Relaxed structures from a DFT study of HF adsorbed on bare TaC(100)

They can include metastable forms and reference structures, such as a clean host or a free molecule. Learned potentials proposed many of the starting structures, and made any amorphous part.

A slab (C52FHTa52), relaxed in RPBE with the first 52 atoms held:
106
Lattice="11.4601 0 0 0 11.4601 0 0 0 24.2232" pbc="T T F"
C 0 0 5.047
Ta 2.204 0.441 5.047
C 4.408 0.881 5.047
Ta 6.612 1.322 5.047
C 8.815 1.763 5.047
Ta 11.02 2.204 5.047
C 1.763 2.644 5.047
Ta 3.966 3.085 5.047
C 6.171 3.526 5.047
Ta 8.375 3.966 5.047
C 10.579 4.408 5.047
Ta 1.322 4.849 5.047
C 3.526 5.29 5.047
Ta 5.73 5.73 5.047
C 7.934 6.171 5.047
Ta 10.137 6.612 5.047
C 0.881 7.052 5.047
Ta 3.085 7.493 5.047
C 5.29 7.934 5.047
Ta 7.493 8.375 5.047
C 9.697 8.815 5.047
Ta 0.441 9.256 5.047
C 2.644 9.697 5.047
Ta 4.849 10.137 5.047
C 7.052 10.579 5.047
Ta 9.256 11.02 5.047
Ta 0 0 7.294
C 2.204 0.441 7.294
Ta 4.408 0.881 7.294
C 6.612 1.322 7.294
Ta 8.815 1.763 7.294
C 11.02 2.204 7.294
Ta 1.763 2.644 7.294
C 3.966 3.085 7.294
Ta 6.171 3.526 7.294
C 8.375 3.966 7.294
Ta 10.579 4.408 7.294
C 1.322 4.849 7.294
Ta 3.526 5.29 7.294
C 5.73 5.73 7.294
Ta 7.934 6.171 7.294
C 10.137 6.612 7.294
Ta 0.881 7.052 7.294
C 3.085 7.493 7.294
Ta 5.29 7.934 7.294
C 7.493 8.375 7.294
Ta 9.697 8.815 7.294
C 0.441 9.256 7.294
Ta 2.644 9.697 7.294
C 4.849 10.137 7.294
Ta 7.052 10.579 7.294
C 9.256 11.02 7.294
Ta 2.206 0.448 9.48
Ta 6.61 1.317 9.475
Ta 11.022 2.198 9.475
Ta 3.963 3.095 9.475
Ta 8.375 3.97 9.476
Ta 1.323 4.842 9.481
Ta 5.715 5.781 9.497
Ta 10.119 6.661 9.488
Ta 3.127 7.502 9.492
C 5.297 7.936 9.531
Ta 7.489 8.374 9.511
Ta 0.405 9.248 9.488
Ta 4.863 10.084 9.494
Ta 9.269 10.97 9.491
C 4.41 0.874 9.556
C 8.815 1.755 9.556
C 1.764 2.645 9.556
C 6.17 3.533 9.556
C 10.576 4.417 9.556
C 3.525 5.293 9.562
C 7.93 6.17 9.565
C 0.886 7.052 9.556
C 9.69 8.814 9.576
C 2.64 9.697 9.56
C 7.054 10.579 9.565
C 0.001 11.457 9.559
Ta 0.003 0.007 11.641
Ta 4.407 0.885 11.634
Ta 8.813 1.772 11.633
Ta 1.765 2.644 11.641
Ta 6.168 3.522 11.634
Ta 10.582 4.402 11.633
Ta 3.525 5.284 11.648
Ta 0.887 7.046 11.634
Ta 2.647 9.705 11.641
Ta 7.93 6.159 11.65
Ta 7.049 10.589 11.65
C 2.206 0.44 11.828
C 6.613 1.323 11.823
C 11.018 2.204 11.827
C 3.966 3.086 11.83
C 8.374 3.966 11.824
C 1.319 4.849 11.828
C 5.73 5.718 11.82
C 10.14 6.6 11.8
C 3.073 7.492 11.814
Ta 5.281 7.933 11.83
C 7.495 8.375 11.793
C 0.454 9.259 11.795
C 4.846 10.15 11.819
C 9.256 11.03 11.802
Ta 9.699 8.813 11.93
H 5.281 7.934 13.652
F 9.713 8.816 13.859
